Relaxed structures: Pnma Co2Si(101) on P63/mcm Ti5Si3(10-11)

2 cells of Co2Si(101) on 1 of Ti5Si3(10-11), with [010] along [1-210]; the film is strained by +1.7% and −3.0% in the plane and +0.7% along its normal. The learned potential PET-MAD placed the film on the substrate, for up to three pairs of terminations. DFT then relaxed up to 6 Å on each side of the interface, with the rest of the substrate held and the rest of the film rigid, and the same atoms of each slab alone.

The interface (48 Co, 42 Si and 30 Ti atoms), relaxed in r2SCAN+rVV10:
120
Lattice="7.44 0 0 3.72 8.2195 0 0 0 35.84" pbc="T T F"
Ti 3.822 6.325 6.572
Si 5.296 4.081 6.724
Si 6.769 0.535 6.907
Ti 1.873 0.364 7.111
Ti 7.56 3.048 7.077
Si 8.889 5.218 7.33
Ti 4.697 1.747 7.929
Ti 6.547 5.961 8.016
Si 2.264 2.45 8.476
Ti 3.659 4.687 8.527
Ti 9.287 7.189 8.842
Si 4.495 7.132 8.937
Ti 7.446 1.443 9.233
Si 5.996 3.623 9.203
Ti 2.792 0.172 9.887
Ti 8.374 4.308 9.871
Si 5.184 0.898 10.452
Ti 3.745 3.089 10.522
Ti 5.594 5.53 10.894
Si 2.925 5.567 10.867
Ti 3.713 8.043 11.234
Si 1.47 2.001 11.292
Ti 6.51 2.698 11.866
Ti 8.37 6.808 11.866
Ti 3.721 1.476 12.53
Si 5.984 7.519 12.505
Ti 1.843 3.995 12.859
Si 4.519 3.952 12.856
Ti 3.694 6.432 13.187
Si 5.972 0.385 13.303
Ti 0.904 1.163 13.869
Ti 6.485 5.218 13.905
Si 8.858 5.962 14.474
Ti 7.48 8.156 14.613
Ti 5.586 2.349 14.823
Si 2.925 2.392 14.816
Ti 3.729 4.862 15.151
Si 5.201 7.113 15.182
Ti 8.395 3.67 15.726
Ti 10.258 7.707 15.856
Si 5.994 4.247 16.459
Ti 7.348 6.526 16.723
Ti 1.84 0.763 16.921
Si 4.67 0.752 17.008
Ti 3.65 3.17 17.186
Si 9.573 5.331 17.25
Ti 6.921 2.141 17.511
Ti 4.599 6.026 17.487
Co 1.562 3.416 18.473
Co 5.355 3.632 18.734
Co 7.183 5.226 18.663
Si 10.978 8.168 18.75
Co 9.097 6.979 18.767
Si 3.498 0.037 19.011
Co 3.373 5.081 19.192
Co 5.412 7.047 19.207
Co 5.395 1.262 19.278
Co 1.578 1.261 19.398
Si 3.447 2.863 19.762
Si 7.218 3.045 19.868
Si 8.952 5.215 20.404
Si 5.367 5.17 20.454
Co 7.265 6.774 20.771
Co 3.45 6.861 20.783
Co 3.458 1.121 21.133
Co 7.18 1.163 21.137
Co 5.323 2.91 21.132
Co 1.618 2.957 21.12
Si 9.054 8.1 21.274
Si 5.318 8.092 21.371
Co 7.185 4.535 21.715
Co 3.459 4.553 21.679
Co 5.335 6.151 22.509
Co 9.053 6.173 22.509
Si 3.471 2.61 22.877
Si 7.184 2.597 22.898
Co 5.324 1.317 23.044
Co 7.184 7.783 23.041
Co 1.61 1.346 23.069
Co 10.914 7.79 23.052
Co 5.318 3.861 23.366
Co 9.055 3.874 23.365
Si 3.47 5.563 23.699
Si 7.191 5.574 23.719
Si 5.328 7.758 24.464
Si 9.048 7.758 24.464
Co 3.468 1.255 24.81
Co 7.188 1.255 24.81
Co 5.328 5.525 25.086
Co 9.048 5.525 25.086
Co 3.466 3.794 25.153
Co 7.186 3.794 25.153
Si 1.607 2.522 25.269
Si 5.327 2.522 25.269
Co 3.468 7.141 25.59
Co 7.188 7.141 25.59
Co 1.606 0.618 26.471
Co 5.326 0.618 26.471
Si 3.467 5.257 26.904
Si 7.187 5.257 26.904
Co 5.325 3.968 27.025
Co 9.045 3.968 27.025
Co 3.469 2.212 27.075
Co 7.189 2.212 27.075
Co 5.327 6.535 27.284
Co 9.047 6.535 27.284
Si 7.186 8.148 27.577
Si 10.906 8.148 27.577
Si 1.607 2.406 28.675
Si 5.327 2.406 28.675
Co 3.466 3.882 28.812
Co 7.186 3.882 28.812
Co 1.606 0.011 28.959
Co 5.326 0.011 28.959
Co 3.469 6.441 29.035
Co 7.188 6.441 29.035
Si 5.328 5.183 29.192
Si 9.048 5.183 29.192
Co 3.465 1.309 29.348
Co 7.185 1.309 29.348

The strained slab of Pnma Co2Si(101) alone (48 Co and 24 Si atoms), relaxed in r2SCAN+rVV10:
72
Lattice="7.44 0 0 3.72 8.2195 0 0 0 24" pbc="T T F"
Co 5.326 3.84 6.721
Co 9.046 3.84 6.721
Si 7.186 8.191 6.791
Si 10.906 8.191 6.791
Co 3.466 5.112 7.112
Co 7.186 5.111 7.112
Co 5.327 6.925 7.064
Co 9.047 6.925 7.064
Co 1.605 1.234 7.264
Co 5.325 1.234 7.264
Si 3.466 2.671 7.306
Si 7.186 2.671 7.306
Si 5.326 5.2 8.5
Si 9.046 5.2 8.5
Co 3.465 6.818 8.764
Co 7.185 6.818 8.764
Co 1.607 2.905 8.999
Co 5.327 2.905 8.999
Co 3.465 1.18 9.052
Co 7.185 1.181 9.052
Si 5.325 8.11 9.175
Si 9.045 8.11 9.175
Co 3.466 4.524 9.609
Co 7.186 4.524 9.609
Co 5.325 6.222 10.481
Co 9.045 6.222 10.481
Si 3.465 2.611 10.795
Si 7.185 2.611 10.795
Co 1.606 1.341 10.947
Co 5.326 1.341 10.947
Co 7.184 7.828 10.973
Co 10.904 7.828 10.973
Co 5.324 3.878 11.274
Co 9.044 3.878 11.274
Si 3.465 5.574 11.613
Si 7.185 5.574 11.613
Si 5.325 7.783 12.378
Si 9.046 7.783 12.378
Co 3.465 1.28 12.725
Co 7.185 1.28 12.725
Co 5.325 5.55 13
Co 9.045 5.55 13
Co 3.463 3.819 13.067
Co 7.184 3.819 13.067
Si 1.605 2.547 13.184
Si 5.325 2.547 13.184
Co 3.465 7.166 13.504
Co 7.185 7.166 13.504
Co 1.603 0.643 14.386
Co 5.323 0.643 14.386
Si 3.464 5.282 14.818
Si 7.184 5.282 14.818
Co 5.322 3.993 14.939
Co 9.042 3.993 14.939
Co 3.466 2.237 14.989
Co 7.186 2.237 14.989
Co 5.324 6.56 15.199
Co 9.044 6.56 15.199
Si 7.184 8.173 15.491
Si 10.903 8.173 15.491
Si 1.604 2.432 16.59
Si 5.324 2.432 16.59
Co 3.463 3.907 16.726
Co 7.183 3.907 16.726
Co 1.603 0.036 16.873
Co 5.323 0.036 16.873
Co 3.466 6.466 16.95
Co 7.186 6.466 16.95
Si 5.325 5.208 17.106
Si 9.045 5.208 17.106
Co 3.462 1.334 17.262
Co 7.182 1.334 17.262

The interface (48 Co, 42 Si and 30 Ti atoms), relaxed in r2SCAN+rVV10:
120
Lattice="7.44 0 0 3.72 8.2195 0 0 0 38.4" pbc="T T F"
Ti 3.822 6.325 7.678
Si 5.296 4.081 7.83
Si 6.769 0.535 8.013
Ti 1.873 0.364 8.217
Ti 7.56 3.048 8.183
Si 8.889 5.218 8.437
Ti 4.697 1.747 9.035
Ti 6.547 5.961 9.122
Si 2.264 2.45 9.582
Ti 3.659 4.687 9.633
Ti 9.287 7.189 9.948
Si 4.495 7.132 10.043
Ti 7.446 1.443 10.339
Si 5.996 3.623 10.309
Ti 2.792 0.172 10.993
Ti 8.374 4.308 10.977
Si 5.184 0.898 11.558
Ti 3.745 3.089 11.628
Ti 5.594 5.53 12
Si 2.925 5.567 11.973
Ti 3.713 8.043 12.34
Si 1.47 2.001 12.398
Ti 6.51 2.698 12.972
Ti 8.37 6.808 12.972
Ti 3.712 1.501 13.635
Si 5.977 7.53 13.554
Ti 1.854 3.978 13.961
Si 4.526 3.98 13.951
Ti 3.705 6.454 14.324
Si 5.965 0.424 14.388
Ti 0.92 1.137 14.991
Ti 6.495 5.222 15.022
Si 8.879 5.886 15.617
Ti 7.436 8.05 15.625
Ti 5.591 2.447 15.925
Si 2.963 2.344 15.992
Ti 3.791 4.845 16.289
Si 5.195 7.08 16.415
Ti 8.354 3.585 16.881
Ti 10.203 7.722 16.883
Si 4.46 0.849 17.77
Si 6.009 4.3 17.78
Ti 7.386 6.509 17.939
Ti 1.922 0.9 17.976
Si 9.635 5.404 18.206
Ti 3.624 3.261 18.392
Ti 6.596 1.857 18.495
Ti 4.532 6.161 18.842
Co 8.311 3.583 19.242
Si 9.917 7.604 19.682
Co 4.343 1.06 20.01
Si 6.327 7.576 20.012
Co 0.655 1 20.059
Co 6.42 5.239 20.217
Co 4.571 3.579 20.424
Co 2.676 5.329 20.396
Si 2.49 2.415 20.566
Si 6.424 2.456 20.875
Co 8.228 6.972 20.998
Co 4.406 7.058 21.089
Co 6.309 0.403 21.794
Co 2.616 0.496 21.894
Si 8.21 4.904 21.883
Si 4.476 5.093 22.106
Co 4.488 2.078 22.346
Co 8.2 2.127 22.268
Co 2.661 3.797 22.355
Co 6.318 3.905 22.471
Co 6.365 6.353 22.608
Co 10.011 6.307 22.666
Si 8.201 8.04 23
Si 4.452 8.148 23.063
Si 6.344 2.036 23.735
Si 2.613 2.054 23.774
Co 4.465 3.743 24.125
Co 8.223 3.751 24.078
Co 4.476 6.287 24.387
Co 8.19 6.293 24.432
Co 6.332 8.033 24.39
Co 10.046 8.036 24.396
Si 2.614 5.008 24.587
Si 6.342 5.017 24.588
Co 4.479 1.431 24.922
Co 0.748 1.454 24.942
Co 2.616 3.074 25.802
Co 6.336 3.074 25.802
Si 4.477 7.741 26.172
Si 8.197 7.741 26.172
Co 4.476 4.712 26.345
Co 8.196 4.712 26.345
Co 6.336 6.468 26.323
Co 10.056 6.468 26.323
Co 2.616 0.783 26.625
Co 6.336 0.783 26.625
Si 4.477 2.488 26.956
Si 8.197 2.488 26.956
Si 2.617 4.679 27.715
Si 6.337 4.679 27.715
Co 4.476 6.382 28.097
Co 8.196 6.382 28.097
Co 0.755 0.732 28.383
Co 4.475 0.732 28.383
Co 2.618 2.429 28.371
Co 6.338 2.429 28.371
Si 6.336 7.64 28.517
Si 10.056 7.64 28.517
Co 4.476 4 28.851
Co 8.196 4 28.851
Co 2.615 5.723 29.737
Co 6.335 5.723 29.737
Co 2.616 0.861 30.202
Co 6.335 0.861 30.202
Co 4.477 7.402 30.222
Co 8.197 7.402 30.222
Si 4.477 2.105 30.278
Si 8.197 2.105 30.278
Co 2.619 3.467 30.51
Co 6.339 3.467 30.51
Si 4.475 5.119 30.802
Si 8.195 5.119 30.802

The strained slab of Pnma Co2Si(101) alone (48 Co and 24 Si atoms), relaxed in r2SCAN+rVV10:
72
Lattice="7.44 0 0 3.72 8.2195 0 0 0 24" pbc="T T F"
Si 6.326 7.662 6.551
Si 10.046 7.663 6.55
Co 0.745 1.119 6.845
Co 4.465 1.118 6.846
Si 2.604 2.482 7.008
Si 6.325 2.482 7.009
Co 4.464 3.736 7.144
Co 8.184 3.738 7.144
Co 2.607 5.371 7.121
Co 6.325 5.37 7.121
Co 4.466 7.084 7.617
Co 8.187 7.082 7.615
Co 2.604 0.57 8.515
Co 6.325 0.57 8.515
Si 4.464 5.152 8.823
Si 8.184 5.152 8.824
Co 4.464 2.14 8.978
Co 8.184 2.14 8.977
Co 2.605 3.844 8.989
Co 6.325 3.844 8.99
Co 6.323 6.424 9.262
Co 10.043 6.424 9.263
Si 4.464 8.106 9.634
Si 8.184 8.105 9.633
Si 2.604 2.083 10.392
Si 6.324 2.083 10.393
Co 4.463 3.77 10.73
Co 8.184 3.77 10.73
Co 4.463 6.319 11.039
Co 8.183 6.319 11.039
Co 6.324 8.071 11.032
Co 10.044 8.071 11.032
Si 2.603 5.041 11.196
Si 6.323 5.041 11.196
Co 0.744 1.466 11.563
Co 4.464 1.466 11.563
Co 2.604 3.109 12.431
Co 6.324 3.109 12.431
Si 4.465 7.777 12.801
Si 8.185 7.777 12.801
Co 4.465 4.748 12.974
Co 8.185 4.748 12.974
Co 6.324 6.504 12.952
Co 10.044 6.504 12.952
Co 2.604 0.818 13.254
Co 6.324 0.818 13.254
Si 4.465 2.523 13.585
Si 8.185 2.523 13.585
Si 2.605 4.714 14.343
Si 6.325 4.714 14.343
Co 4.464 6.417 14.726
Co 8.184 6.417 14.726
Co 0.743 0.767 15.011
Co 4.463 0.767 15.011
Co 2.606 2.464 14.999
Co 6.326 2.464 14.999
Si 6.324 7.675 15.146
Si 10.044 7.675 15.146
Co 4.465 4.035 15.479
Co 8.185 4.035 15.479
Co 6.323 5.758 16.366
Co 10.043 5.758 16.366
Co 2.604 0.896 16.831
Co 6.324 0.896 16.831
Si 4.465 2.14 16.906
Si 8.185 2.14 16.906
Co 4.465 7.437 16.851
Co 8.185 7.437 16.851
Co 2.607 3.502 17.139
Co 6.327 3.502 17.139
Si 4.463 5.155 17.431
Si 8.183 5.155 17.431

The interface (48 Co, 42 Si and 30 Ti atoms), relaxed in r2SCAN+rVV10:
120
Lattice="7.44 0 0 3.72 8.2195 0 0 0 38.4" pbc="T T F"
Ti 2.866 3.259 7.53
Si 5.217 4.114 7.936
Ti 3.793 6.278 7.913
Si 6.757 0.484 8.311
Ti 1.908 0.522 8.441
Ti 7.508 2.988 8.464
Si 8.925 5.137 8.639
Ti 4.654 1.768 9.277
Ti 6.512 5.917 9.363
Si 2.257 2.509 9.9
Ti 3.71 4.706 9.964
Ti 9.277 7.146 10.209
Si 4.494 7.165 10.255
Ti 7.446 1.442 10.618
Si 5.993 3.596 10.64
Ti 2.786 0.176 11.258
Ti 8.36 4.325 11.27
Si 5.179 0.892 11.825
Ti 3.739 3.089 11.945
Ti 5.585 5.545 12.259
Si 2.915 5.565 12.264
Ti 3.715 8.032 12.598
Si 1.464 1.993 12.69
Ti 6.51 2.698 13.252
Ti 8.37 6.808 13.252
Si 5.979 7.508 13.838
Ti 3.712 1.483 13.921
Ti 1.844 3.989 14.24
Si 4.526 3.966 14.258
Ti 3.689 6.444 14.597
Si 5.974 0.423 14.662
Ti 0.936 1.114 15.214
Ti 6.49 5.219 15.307
Si 8.871 5.89 15.95
Ti 7.45 8.07 15.929
Si 2.938 2.356 16.25
Ti 5.594 2.412 16.235
Ti 3.788 4.836 16.58
Si 5.189 7.065 16.664
Ti 8.262 3.512 17.141
Ti 10.234 7.809 17.181
Si 4.518 0.902 18.107
Ti 1.784 0.885 18.211
Si 5.966 4.218 18.156
Ti 7.332 6.57 18.276
Si 9.517 5.37 18.365
Ti 3.484 3.235 18.664
Ti 4.359 6.126 19.054
Co 8.032 3.592 19.479
Si 9.637 7.591 19.831
Co 7.762 0.857 20.074
Co 3.988 0.998 20.248
Si 6.026 7.526 20.245
Co 6.152 5.143 20.401
Si 6.129 2.44 20.59
Co 9.797 5.288 20.561
Si 2.148 2.319 20.703
Co 4.18 3.518 20.739
Co 7.941 6.894 21.146
Co 4.074 7.022 21.288
Co 5.963 0.437 21.898
Co 2.232 0.443 22.087
Si 7.875 4.834 22.069
Co 7.828 2.137 22.242
Si 4.143 5.067 22.322
Co 4.121 2.004 22.525
Co 2.326 3.745 22.512
Co 5.965 3.769 22.53
Co 6.053 6.277 22.745
Co 9.671 6.285 22.811
Si 7.861 7.983 23.134
Si 4.073 8.161 23.222
Si 2.235 1.994 23.903
Si 6.013 1.974 23.862
Co 7.861 3.661 24.193
Co 4.135 3.68 24.262
Co 4.139 6.233 24.514
Co 5.974 7.971 24.532
Co 9.694 7.985 24.541
Co 7.847 6.226 24.564
Si 2.268 4.94 24.711
Si 5.999 4.941 24.697
Co 4.126 1.367 25.061
Co 7.836 1.395 25.101
Co 2.266 3.009 25.936
Co 5.986 3.009 25.936
Si 4.128 7.676 26.306
Si 7.848 7.676 26.306
Co 4.127 4.647 26.48
Co 7.847 4.647 26.48
Co 5.987 6.404 26.458
Co 9.707 6.404 26.458
Co 2.267 0.718 26.76
Co 5.987 0.718 26.76
Si 4.128 2.423 27.091
Si 7.848 2.423 27.091
Si 2.268 4.614 27.849
Si 5.988 4.614 27.849
Co 4.127 6.317 28.232
Co 7.847 6.317 28.232
Co 0.406 0.667 28.517
Co 4.126 0.667 28.517
Co 2.269 2.364 28.505
Co 5.989 2.364 28.505
Si 5.987 7.575 28.652
Si 9.707 7.575 28.652
Co 4.127 3.935 28.985
Co 7.847 3.935 28.985
Co 5.986 5.658 29.872
Co 9.706 5.658 29.872
Co 2.266 0.796 30.336
Co 5.986 0.796 30.336
Si 4.128 2.04 30.412
Si 7.848 2.04 30.412
Co 4.128 7.337 30.356
Co 7.848 7.337 30.356
Co 2.27 3.402 30.645
Co 5.99 3.402 30.645
Si 4.126 5.054 30.937
Si 7.846 5.054 30.937
